Relaxed structures from a DFT study of a Ga dangling bond (backed by three N) near the interface of Al2SiO5 on GaN(0001)

They can include metastable forms and reference structures, such as a clean host or a free molecule. Learned potentials proposed many of the starting structures, and made any amorphous part.

A periodic cell (Al30Ga75H3N75O76Si15, charge +1), relaxed in r2SCAN:
274
Lattice="11.4785 0 0 -0.4415 11.47 0 0.5053 -0.5656 23.5528" pbc="T T T"
N 3.584 0.926 0.031
N 0.991 10.139 0.042
N 0.463 1.667 0.064
N 2.692 3.968 0.087
N 8.07 5.558 0.085
N 10.277 7.851 0.067
N 7.234 8.607 0.059
N 9.378 10.873 0.085
Ga 8.455 0.728 0.498
Ga 5.382 1.494 0.493
Ga 7.567 3.737 0.547
Ga 3.635 7.537 0.537
Ga 10.681 3.009 0.645
Ga 4.503 4.518 0.581
Ga 1.414 5.301 0.631
Ga 9.872 6.01 0.614
Ga 6.69 6.827 0.632
Ga 5.845 9.838 0.566
Ga 2.814 10.557 0.589
Ga 2.24 2.197 0.686
Ga 0.582 8.335 0.657
Ga 8.935 9.084 0.731
Ga -0.334 11.383 0.72
N 8.467 0.693 2.487
N 5.392 1.45 2.479
N 7.593 3.748 2.519
N 3.611 7.566 2.539
N 5.843 9.885 2.537
N 2.288 2.198 2.614
N 10.685 2.988 2.596
N 4.505 4.504 2.555
N 1.422 5.302 2.587
N 9.82 6.048 2.578
N 6.718 6.816 2.594
N 0.555 8.338 2.595
N 2.752 10.622 2.557
N -0.351 11.383 2.643
N 8.942 9.105 2.652
Ga 6.709 0.193 3.166
Ga 3.64 0.93 3.19
Ga 0.524 1.709 3.244
Ga 8.905 2.476 3.169
Ga 5.828 3.234 3.157
Ga 2.745 4.003 3.19
Ga 11.137 4.775 3.214
Ga 8.042 5.532 3.184
Ga 4.939 6.293 3.171
Ga 1.879 7.068 3.234
Ga 10.269 7.822 3.237
Ga 7.151 8.599 3.209
Ga 4.074 9.345 3.174
Ga 1 10.119 3.235
Ga 9.345 10.904 3.228
N 6.712 0.191 5.136
N 8.918 2.476 5.132
N 5.828 3.24 5.123
N 4.941 6.299 5.137
N 4.066 9.359 5.146
N 3.625 0.939 5.155
N 0.533 1.707 5.195
N 2.737 3.999 5.154
N 11.135 4.772 5.168
N 8.044 5.536 5.153
N 1.86 7.073 5.188
N 10.26 7.84 5.198
N 7.153 8.603 5.176
N 0.983 10.126 5.192
N 9.358 10.897 5.187
Ga 11.575 -0.076 5.816
Ga 8.472 0.706 5.781
Ga 5.383 1.466 5.771
Ga 2.308 2.219 5.803
Ga 10.681 2.988 5.781
Ga 7.589 3.746 5.761
Ga 4.503 4.518 5.766
Ga 1.427 5.279 5.792
Ga 9.812 6.046 5.783
Ga 6.7 6.806 5.766
Ga 3.637 7.576 5.792
Ga 0.55 8.349 5.832
Ga 8.918 9.108 5.802
Ga 5.819 9.878 5.783
Ga 2.751 10.629 5.813
N 8.483 0.711 7.739
N 5.372 1.474 7.724
N 10.689 2.992 7.738
N 7.59 3.748 7.721
N 4.495 4.521 7.724
N 1.428 5.284 7.745
N 9.824 6.057 7.745
N 6.693 6.809 7.731
N 3.635 7.573 7.743
N 11.568 -0.077 7.791
N 2.301 2.216 7.778
N 0.551 8.365 7.807
N 8.919 9.108 7.8
N 5.812 9.881 7.751
N 2.738 10.625 7.785
Ga 6.703 0.214 8.336
Ga 8.04 5.541 8.311
Ga 7.116 8.587 8.343
Ga 3.632 0.934 8.406
Ga 0.522 1.719 8.386
Ga 8.928 2.498 8.368
Ga 5.811 3.259 8.359
Ga 2.747 4.014 8.389
Ga 11.15 4.768 8.361
Ga 4.928 6.286 8.399
Ga 1.886 7.06 8.39
Ga 10.272 7.827 8.373
Ga 4.051 9.335 8.424
Ga 9.351 10.92 8.375
Ga 0.985 10.152 8.469
N 8.063 5.558 10.239
N 6.702 0.239 10.26
N 8.943 2.51 10.331
N 5.803 3.277 10.31
N 11.156 4.775 10.315
N 1.883 7.06 10.323
N 3.63 0.923 10.381
N 0.497 1.712 10.351
N 2.733 4.017 10.361
N 4.927 6.268 10.36
N 10.268 7.849 10.419
N 7.119 8.58 10.352
N 4.054 9.302 10.377
N 9.312 10.91 10.404
N 0.967 10.182 10.485
Ga 8.884 9.102 10.702
Ga 5.391 1.48 10.938
Ga 2.283 2.219 10.888
Ga 7.583 3.8 10.854
Ga 9.81 6.023 10.883
Ga 6.697 6.758 10.903
Ga 5.8 9.919 10.908
Ga 8.414 0.753 10.956
Ga 10.694 3.018 10.983
Ga 1.427 5.306 10.968
Ga 0.607 8.342 10.968
Ga 11.509 -0.035 11.052
Ga 4.487 4.514 11.054
Ga 3.63 7.528 11.125
Ga 2.805 10.605 11.114
O 5.925 10.41 12.608
O 2.223 2.094 12.747
O 7.572 3.822 12.702
O 9.789 5.675 12.722
O 6.859 6.405 12.682
O 1.058 8.18 12.748
O 8.34 1.072 12.821
O 5.45 1.816 12.799
O 11.093 0.371 12.889
O 11.093 3.156 12.885
O 4.153 4.155 12.918
O 1.183 5.452 12.864
O 3.592 7.044 12.894
O 3.261 10.413 12.877
Al 7.108 2.251 13.412
Al 0.609 1.779 13.525
Al 11.143 4.827 13.504
Al 8.189 5.405 13.522
Al 3.857 2.234 13.602
Al 9.504 0.145 13.843
Al 2.164 6.649 13.792
O 8.166 9.986 13.786
Si 6.463 10.061 14.046
Si 0.558 8.804 14.157
Al 6.351 7.026 14.289
O 10.466 8.846 14.253
Si 2.857 10.782 14.377
Si 4.278 4.754 14.454
O 1.315 10.189 14.463
O 3.447 0.882 14.632
O 8.132 7.026 14.619
O 5.939 8.64 14.57
O 5.572 5.577 14.844
Al 8.851 8.616 14.808
O 8.757 4.467 14.892
O 7.138 2.398 15.078
O 4.096 3.237 15.134
O 2.953 5.506 15.106
O 1.126 7.522 15.065
O 6.59 -0.316 15.161
O 0.771 1.723 15.197
O 11.201 5.227 15.273
O 9.698 0.705 15.426
O 3.582 10.274 15.819
Si 9.772 4.735 16.042
O 8.634 9.344 16.314
Al 0.1 6.742 16.441
Al 5.665 -0.397 16.628
Al 1.113 0.872 16.599
Si 6.713 2.435 16.576
O 5.352 1.501 16.816
Al 3.7 2.388 16.752
O 10.105 3.348 16.863
O 0.801 10.62 16.884
Al 9.513 1.324 16.983
O 1.747 3.523 16.996
Al 2.77 5.034 16.983
O 9.712 6.1 16.964
O 6.625 3.887 17.221
O 2.743 0.996 17.306
O 11.155 8.2 17.305
O 1.464 6.194 17.428
Al 2.688 10.641 17.382
O 7.808 1.603 17.525
Al 11.7 3.247 17.738
O 4.024 3.88 17.739
O 3.895 6.602 17.692
O 6.713 6.777 17.716
O 6.558 10.119 17.735
Si 8.175 9.712 17.77
O 11.323 1.391 17.89
Si 0.406 9.437 17.942
O 9.395 -0.281 18.199
Al 8.432 6.718 18.219
O 2.036 9.053 18.169
O 4.246 10.797 18.19
Si 5.327 6.895 18.516
Al 2.427 7.331 18.453
Al 5.576 4.081 18.596
O 8.497 8.442 18.724
O 11.299 4.118 19.186
Al 5.471 10.059 19.206
O 11.249 10.176 19.195
Al 10.763 0.137 19.254
O 8.805 5.308 19.279
O 4.981 8.305 19.263
Al 7.542 1.718 19.385
O 9.154 2.547 19.478
O 5.392 5.585 19.547
O 6.197 2.803 19.632
Si 9.742 4.095 19.686
O 7.114 0.058 19.944
O 2.065 6.968 20.053
O 10.677 0.892 20.903
O 5.354 10.024 21.074
O 1.739 -0.37 21.298
O 1.406 2.57 21.31
O 10.105 3.82 21.312
O 2.324 4.728 21.308
O 9.382 7.302 21.297
O 6.356 7.493 21.349
O 8.043 9.842 21.339
O 7.647 1.947 21.35
O 4.603 2.606 21.414
O 2.927 9.047 21.364
Al 9.425 2.137 21.534
Si 6.233 2.923 21.515
O 6.693 4.466 21.498
Al 5.671 5.87 21.505
O 0.277 6.027 21.473
Si 2.42 6.356 21.495
O 4.053 6.68 21.501
Al 4.608 8.44 21.532
O 0.227 8.651 21.455
Si 6.761 10.798 21.473
Al 0.453 4.236 21.57
Al 7.928 8.131 21.718
Al 0.824 0.991 21.76
Al 3.043 3.205 21.791
Si 1.516 9.594 21.815
Si 10.868 7.318 21.859
H 4.038 0.361 22.563
H 8.538 5.006 22.617
H 9.888 10.227 22.618
N 7.178 -0.346 23.253
N 9.461 1.934 23.433
N 6.309 2.692 23.423
N 2.313 6.526 23.372
N 11.689 4.175 23.518
N 5.473 5.718 23.533
N 4.628 8.741 23.498

A periodic cell (Al30Ga75H3N75O76Si15, net moment 1 μB), relaxed in r2SCAN:
274
Lattice="11.4785 0 0 -0.4415 11.47 0 0.5053 -0.5656 23.5528" pbc="T T T"
N 3.587 0.927 0.029
N 7.238 8.609 0.046
N 0.995 10.139 0.038
N 0.467 1.666 0.059
N 2.695 3.967 0.086
N 8.075 5.557 0.076
N 10.282 7.85 0.062
N 9.382 10.875 0.076
Ga 8.459 0.729 0.496
Ga 5.385 1.497 0.495
Ga 7.571 3.737 0.547
Ga 3.639 7.537 0.539
Ga 10.685 3.007 0.647
Ga 4.507 4.52 0.583
Ga 1.418 5.3 0.634
Ga 9.875 6.01 0.614
Ga 6.695 6.829 0.627
Ga 5.848 9.837 0.563
Ga 2.818 10.557 0.591
Ga 2.243 2.196 0.689
Ga 0.586 8.335 0.656
Ga 8.937 9.085 0.724
Ga -0.33 11.382 0.718
N 8.471 0.693 2.479
N 5.397 1.45 2.476
N 7.598 3.747 2.515
N 3.616 7.566 2.535
N 5.847 9.885 2.528
N 2.293 2.197 2.613
N 10.69 2.986 2.593
N 4.51 4.504 2.553
N 1.427 5.301 2.585
N 9.825 6.045 2.571
N 6.723 6.815 2.583
N 0.562 8.337 2.589
N 8.947 9.105 2.64
N 2.758 10.622 2.554
N -0.345 11.383 2.635
Ga 6.715 0.192 3.168
Ga 3.645 0.929 3.195
Ga 0.529 1.706 3.249
Ga 8.91 2.474 3.172
Ga 5.833 3.234 3.161
Ga 2.751 4.003 3.196
Ga 11.142 4.774 3.217
Ga 8.046 5.532 3.185
Ga 4.947 6.294 3.175
Ga 1.884 7.068 3.237
Ga 10.274 7.822 3.235
Ga 7.157 8.599 3.207
Ga 4.08 9.345 3.179
Ga 1.005 10.119 3.238
Ga 9.351 10.903 3.226
N 6.719 0.189 5.13
N 8.924 2.473 5.129
N 5.834 3.238 5.121
N 8.049 5.535 5.145
N 4.948 6.299 5.135
N 4.074 9.358 5.144
N 3.631 0.937 5.154
N 0.538 1.704 5.194
N 2.743 3.997 5.155
N 11.142 4.77 5.164
N 1.867 7.071 5.184
N 10.268 7.837 5.182
N 7.159 8.602 5.16
N 0.989 10.125 5.186
N 9.365 10.897 5.172
Ga 11.576 -0.082 5.827
Ga 8.481 0.699 5.789
Ga 5.392 1.463 5.776
Ga 2.312 2.216 5.81
Ga 10.687 2.986 5.787
Ga 7.597 3.746 5.766
Ga 4.511 4.518 5.771
Ga 1.432 5.279 5.798
Ga 9.818 6.048 5.787
Ga 6.709 6.81 5.774
Ga 3.643 7.575 5.798
Ga 0.552 8.348 5.837
Ga 8.925 9.106 5.802
Ga 5.831 9.873 5.792
Ga 2.757 10.625 5.82
N 8.493 0.701 7.736
N 5.379 1.471 7.724
N 10.696 2.989 7.737
N 7.598 3.744 7.72
N 4.502 4.522 7.724
N 1.434 5.284 7.746
N 9.83 6.056 7.734
N 6.705 6.812 7.727
N 3.642 7.572 7.744
N 5.828 9.876 7.748
N 11.57 -0.086 7.79
N 2.305 2.213 7.78
N 0.558 8.364 7.796
N 8.93 9.104 7.758
N 2.748 10.622 7.786
Ga 6.714 0.206 8.341
Ga 8.049 5.544 8.313
Ga 3.639 0.93 8.409
Ga 0.522 1.707 8.392
Ga 8.934 2.486 8.37
Ga 5.819 3.257 8.361
Ga 2.752 4.013 8.392
Ga 11.15 4.771 8.363
Ga 4.943 6.291 8.402
Ga 1.888 7.066 8.395
Ga 10.264 7.841 8.398
Ga 7.158 8.594 8.381
Ga 4.07 9.335 8.429
Ga 9.349 10.884 8.416
Ga 0.989 10.146 8.474
N 8.07 5.556 10.239
N 6.709 0.237 10.264
N 8.945 2.509 10.331
N 5.809 3.273 10.31
N 11.164 4.766 10.315
N 1.898 7.062 10.328
N 7.145 8.583 10.335
N 3.636 0.922 10.382
N 0.505 1.705 10.356
N 2.74 4.014 10.363
N 4.938 6.267 10.36
N 10.294 7.832 10.364
N 4.067 9.306 10.382
N 9.312 10.897 10.383
N 0.977 10.177 10.489
Ga 8.438 0.732 10.946
Ga 5.401 1.473 10.936
Ga 2.286 2.214 10.887
Ga 7.591 3.802 10.851
Ga 9.823 6.044 10.868
Ga 6.716 6.786 10.893
Ga 5.838 9.899 10.903
Ga 11.486 -0.055 11.041
Ga 10.697 3.013 10.975
Ga 4.498 4.517 11.047
Ga 1.432 5.307 10.96
Ga 0.589 8.331 10.96
Ga 3.643 7.53 11.119
Ga 8.91 9.072 11.095
Ga 2.811 10.599 11.112
O 5.937 10.39 12.613
O 7.571 3.821 12.7
O 9.785 5.671 12.713
O 6.828 6.388 12.676
O 8.342 1.075 12.821
O 5.449 1.818 12.799
O 2.228 2.094 12.75
O 1.024 8.18 12.762
O 11.09 0.374 12.894
O 11.097 3.159 12.886
O 4.154 4.162 12.916
O 1.184 5.459 12.862
O 3.587 7.062 12.896
O 3.267 10.431 12.883
Al 7.109 2.251 13.406
Al 0.608 1.778 13.515
Al 11.142 4.832 13.489
Al 8.18 5.416 13.506
Al 3.86 2.241 13.601
Al 9.502 0.152 13.849
Al 2.151 6.671 13.781
O 8.135 10.034 13.904
Si 6.44 10.07 14.07
Si 0.549 8.819 14.173
Al 6.337 7.034 14.273
Si 4.268 4.766 14.447
O 10.47 8.865 14.361
Si 2.854 10.796 14.379
O 1.312 10.208 14.46
O 3.451 0.895 14.646
O 8.117 7.034 14.605
O 5.923 8.644 14.595
Al 8.831 8.623 14.821
O 8.73 4.479 14.89
O 5.554 5.593 14.854
O 7.116 2.394 15.076
O 4.083 3.251 15.135
O 2.941 5.516 15.1
O 1.133 7.539 15.083
O 6.524 -0.3 15.166
O 0.768 1.722 15.191
O 11.186 5.236 15.266
O 9.703 0.712 15.438
O 3.556 10.278 15.833
Si 9.755 4.746 16.029
Al 0.092 6.747 16.437
O 8.628 9.277 16.37
Al 5.626 -0.382 16.639
Al 1.077 0.836 16.578
Si 6.682 2.437 16.572
Al 3.644 2.397 16.744
O 5.316 1.514 16.828
O 10.096 3.352 16.843
O 0.768 10.59 16.884
Al 9.491 1.341 16.983
O 1.76 3.514 16.966
Al 2.771 5.042 16.964
O 9.696 6.104 16.959
O 6.608 3.889 17.219
O 2.701 0.984 17.303
O 1.458 6.184 17.423
O 11.149 8.165 17.372
Al 2.663 10.638 17.39
O 7.783 1.605 17.521
Al 11.701 3.241 17.696
O 4.006 3.884 17.744
O 3.889 6.611 17.689
O 6.708 6.781 17.725
O 6.538 10.124 17.747
Si 8.153 9.704 17.8
O 11.307 1.388 17.876
Si 0.389 9.426 17.966
O 9.373 -0.281 18.212
Al 8.428 6.726 18.222
O 2.023 9.054 18.188
O 4.22 10.802 18.205
Al 2.413 7.325 18.449
Si 5.319 6.898 18.517
Al 5.56 4.08 18.592
O 8.462 8.444 18.779
O 11.303 4.109 19.147
Al 10.748 0.148 19.248
Al 5.452 10.061 19.21
O 11.237 10.188 19.208
O 8.813 5.308 19.275
O 4.97 8.305 19.271
Al 7.538 1.724 19.38
O 9.157 2.544 19.457
O 5.381 5.584 19.547
O 6.195 2.811 19.633
Si 9.754 4.09 19.663
O 7.099 0.072 19.952
O 2.066 6.961 20.053
O 10.679 0.898 20.9
O 5.353 10.024 21.076
O 1.743 -0.371 21.297
O 7.657 1.962 21.344
O 1.412 2.569 21.307
O 10.122 3.814 21.29
O 2.327 4.726 21.309
O 9.387 7.304 21.294
O 6.358 7.493 21.342
O 8.042 9.851 21.336
O 4.606 2.608 21.413
O 2.929 9.045 21.358
Al 9.431 2.141 21.532
Si 6.237 2.929 21.513
O 6.696 4.472 21.495
Al 5.671 5.872 21.503
O 0.277 6.022 21.468
Si 2.423 6.354 21.496
O 4.055 6.68 21.5
Al 4.609 8.438 21.527
O 0.233 8.647 21.45
Si 6.758 10.802 21.473
Al 0.459 4.234 21.578
Al 7.93 8.136 21.702
Al 0.827 0.99 21.756
Al 3.047 3.204 21.793
Si 1.52 9.593 21.814
Si 10.872 7.316 21.857
H 4.042 0.362 22.561
H 8.543 5.005 22.608
H 9.893 10.23 22.61
N 7.179 -0.341 23.249
N 9.466 1.936 23.428
N 6.313 2.694 23.418
N 2.315 6.525 23.37
N 11.692 4.173 23.517
N 5.475 5.718 23.528
N 4.63 8.74 23.492

A periodic cell (Al30Ga75H3N75O76Si15, charge -1), relaxed in r2SCAN:
274
Lattice="11.4785 0 0 -0.4415 11.47 0 0.5053 -0.5656 23.5528" pbc="T T T"
N 3.589 0.927 0.023
N 7.24 8.61 0.031
N 0.999 10.139 0.032
N 0.469 1.667 0.05
N 2.697 3.967 0.081
N 8.078 5.558 0.067
N 10.286 7.85 0.056
N 9.385 10.876 0.067
Ga 8.461 0.731 0.492
Ga 5.386 1.499 0.494
Ga 7.573 3.738 0.543
Ga 3.642 7.539 0.537
Ga 10.687 3.007 0.644
Ga 4.509 4.521 0.582
Ga 1.42 5.3 0.632
Ga 9.878 6.01 0.611
Ga 6.698 6.831 0.62
Ga 5.851 9.836 0.557
Ga 2.823 10.557 0.588
Ga 2.245 2.195 0.687
Ga 0.589 8.335 0.654
Ga 8.938 9.086 0.716
Ga -0.328 11.383 0.713
N 8.475 0.694 2.47
N 5.399 1.452 2.471
N 7.601 3.747 2.507
N 4.513 4.505 2.548
N 3.621 7.566 2.528
N 5.851 9.885 2.519
N 2.763 10.622 2.547
N 2.296 2.197 2.608
N 10.694 2.985 2.585
N 1.431 5.3 2.579
N 9.83 6.044 2.563
N 6.726 6.816 2.573
N 0.567 8.337 2.582
N 8.951 9.105 2.628
N -0.34 11.383 2.627
Ga 6.719 0.192 3.165
Ga 3.648 0.929 3.197
Ga 0.532 1.706 3.25
Ga 8.914 2.474 3.172
Ga 5.837 3.234 3.163
Ga 2.754 4.002 3.199
Ga 11.146 4.773 3.217
Ga 8.049 5.532 3.182
Ga 4.951 6.295 3.175
Ga 1.889 7.068 3.236
Ga 10.278 7.822 3.232
Ga 7.161 8.599 3.205
Ga 4.085 9.345 3.179
Ga 1.01 10.119 3.236
Ga 9.355 10.902 3.223
N 6.723 0.189 5.12
N 8.929 2.474 5.122
N 5.838 3.237 5.117
N 8.053 5.533 5.133
N 4.953 6.299 5.13
N 7.164 8.601 5.149
N 4.079 9.357 5.138
N 3.636 0.937 5.151
N 0.543 1.704 5.189
N 2.748 3.996 5.153
N 11.149 4.768 5.158
N 1.875 7.069 5.177
N 10.274 7.836 5.17
N 0.997 10.126 5.176
N 9.371 10.897 5.161
Ga 11.581 -0.085 5.831
Ga 8.486 0.698 5.79
Ga 5.398 1.461 5.779
Ga 2.316 2.215 5.816
Ga 10.692 2.985 5.792
Ga 7.603 3.746 5.769
Ga 4.517 4.519 5.776
Ga 1.436 5.28 5.803
Ga 9.822 6.047 5.785
Ga 6.716 6.811 5.777
Ga 3.649 7.576 5.804
Ga 0.559 8.349 5.835
Ga 8.931 9.105 5.804
Ga 5.839 9.872 5.795
Ga 2.762 10.623 5.825
N 8.496 0.7 7.725
N 5.385 1.471 7.723
N 10.702 2.986 7.736
N 7.604 3.743 7.717
N 4.508 4.522 7.724
N 1.44 5.285 7.747
N 9.834 6.049 7.719
N 6.714 6.811 7.719
N 3.65 7.573 7.745
N 8.939 9.102 7.742
N 5.837 9.877 7.74
N 11.58 -0.09 7.781
N 2.31 2.213 7.78
N 0.571 8.366 7.78
N 2.757 10.621 7.785
Ga 6.724 0.203 8.345
Ga 8.056 5.545 8.316
Ga 3.645 0.929 8.413
Ga 0.525 1.698 8.401
Ga 8.939 2.478 8.374
Ga 5.826 3.256 8.364
Ga 2.757 4.014 8.397
Ga 11.151 4.773 8.368
Ga 4.956 6.295 8.408
Ga 1.891 7.072 8.404
Ga 10.272 7.84 8.404
Ga 7.177 8.595 8.406
Ga 4.086 9.336 8.438
Ga 9.353 10.875 8.436
Ga 0.994 10.142 8.479
N 8.075 5.555 10.239
N 6.715 0.237 10.265
N 8.946 2.512 10.33
N 5.814 3.27 10.31
N 11.17 4.756 10.316
N 1.912 7.065 10.337
N 10.329 7.805 10.324
N 7.155 8.582 10.329
N 3.642 0.922 10.383
N 0.515 1.697 10.362
N 2.747 4.012 10.365
N 4.948 6.265 10.361
N 4.079 9.311 10.389
N 9.319 10.909 10.363
N 0.988 10.172 10.491
Ga 8.459 0.717 10.939
Ga 5.41 1.468 10.935
Ga 2.29 2.211 10.888
Ga 7.598 3.805 10.85
Ga 9.831 6.058 10.864
Ga 6.734 6.808 10.894
Ga 5.874 9.886 10.908
Ga 11.471 -0.076 11.042
Ga 10.702 3.005 10.971
Ga 4.507 4.52 11.045
Ga 1.434 5.31 10.954
Ga 0.575 8.327 10.966
Ga 3.656 7.531 11.116
Ga 2.817 10.595 11.112
Ga 8.958 9.034 11.352
O 5.947 10.389 12.622
O 7.572 3.816 12.701
O 9.779 5.657 12.71
O 6.792 6.358 12.674
O 8.348 1.076 12.821
O 5.449 1.818 12.8
O 2.236 2.094 12.755
O 1 8.181 12.786
O 11.097 0.38 12.904
O 11.104 3.16 12.888
O 4.156 4.165 12.917
O 1.184 5.467 12.862
O 3.586 7.073 12.901
O 3.268 10.447 12.893
Al 7.113 2.246 13.401
Al 0.612 1.779 13.512
Al 11.142 4.835 13.478
Al 8.17 5.42 13.498
Al 3.865 2.245 13.602
Al 9.506 0.151 13.847
Al 2.141 6.691 13.775
O 8.103 10.082 14.023
Si 6.418 10.079 14.091
Si 0.544 8.83 14.201
Al 6.32 7.037 14.26
Si 4.259 4.775 14.445
Si 2.851 10.808 14.387
O 10.487 8.867 14.504
O 1.307 10.227 14.465
O 8.098 7.028 14.595
O 5.903 8.644 14.605
O 3.457 0.906 14.665
Al 8.814 8.619 14.811
O 8.708 4.482 14.894
O 5.536 5.606 14.871
O 7.102 2.386 15.076
O 4.077 3.259 15.137
O 2.927 5.518 15.098
O 1.154 7.553 15.106
O 6.455 -0.286 15.169
O 0.777 1.728 15.192
O 11.175 5.245 15.26
O 9.722 0.721 15.439
O 3.53 10.28 15.852
Si 9.743 4.755 16.02
Al 0.083 6.758 16.433
O 8.6 9.177 16.411
Al 5.59 -0.373 16.649
Al 1.047 0.81 16.564
Si 6.66 2.436 16.568
Al 3.606 2.398 16.734
O 5.292 1.522 16.844
O 10.088 3.357 16.834
Al 2.765 5.045 16.95
O 0.74 10.569 16.893
Al 9.478 1.354 16.973
O 1.762 3.51 16.953
O 9.685 6.11 16.955
O 6.596 3.888 17.217
O 2.669 0.976 17.306
O 1.449 6.176 17.421
O 11.147 8.135 17.439
Al 2.64 10.637 17.402
O 7.769 1.606 17.518
Al 11.698 3.236 17.672
O 3.99 3.886 17.745
O 3.881 6.619 17.69
O 6.7 6.783 17.733
Si 8.132 9.686 17.814
O 6.52 10.126 17.753
O 11.29 1.385 17.868
Si 0.375 9.418 17.993
O 9.359 -0.295 18.205
Al 8.423 6.739 18.218
O 2.013 9.057 18.209
O 4.198 10.807 18.222
Al 2.396 7.321 18.444
Si 5.309 6.9 18.52
Al 5.545 4.079 18.586
O 8.428 8.445 18.83
O 11.304 4.103 19.128
Al 10.73 0.151 19.238
Al 5.439 10.063 19.212
O 11.226 10.197 19.226
O 8.817 5.313 19.27
O 4.961 8.304 19.283
Al 7.532 1.729 19.373
O 9.153 2.546 19.446
O 5.369 5.582 19.546
O 6.191 2.816 19.633
Si 9.757 4.091 19.647
O 7.094 0.08 19.954
O 2.066 6.959 20.053
O 10.676 0.902 20.893
O 5.354 10.026 21.077
O 1.746 -0.37 21.294
O 7.659 1.97 21.338
O 1.413 2.568 21.301
O 10.127 3.814 21.277
O 2.328 4.725 21.306
O 9.392 7.306 21.291
O 6.359 7.492 21.335
O 8.044 9.86 21.336
O 4.606 2.607 21.411
O 0.24 8.645 21.445
O 2.932 9.048 21.351
Al 9.432 2.145 21.525
Si 6.238 2.932 21.509
O 6.698 4.474 21.491
Al 5.672 5.872 21.499
O 0.276 6.019 21.462
Si 2.425 6.353 21.494
O 4.056 6.68 21.497
Al 4.612 8.436 21.516
Si 6.758 10.807 21.471
Al 0.46 4.232 21.575
Al 0.826 0.99 21.748
Al 7.933 8.141 21.683
Al 3.048 3.203 21.79
Si 1.524 9.593 21.81
Si 10.876 7.315 21.853
H 4.045 0.363 22.555
H 8.547 5.007 22.6
H 9.894 10.233 22.6
N 7.18 -0.337 23.245
N 9.469 1.938 23.42
N 6.314 2.695 23.412
N 2.317 6.525 23.364
N 11.695 4.173 23.51
N 5.477 5.718 23.521
N 4.633 8.74 23.484
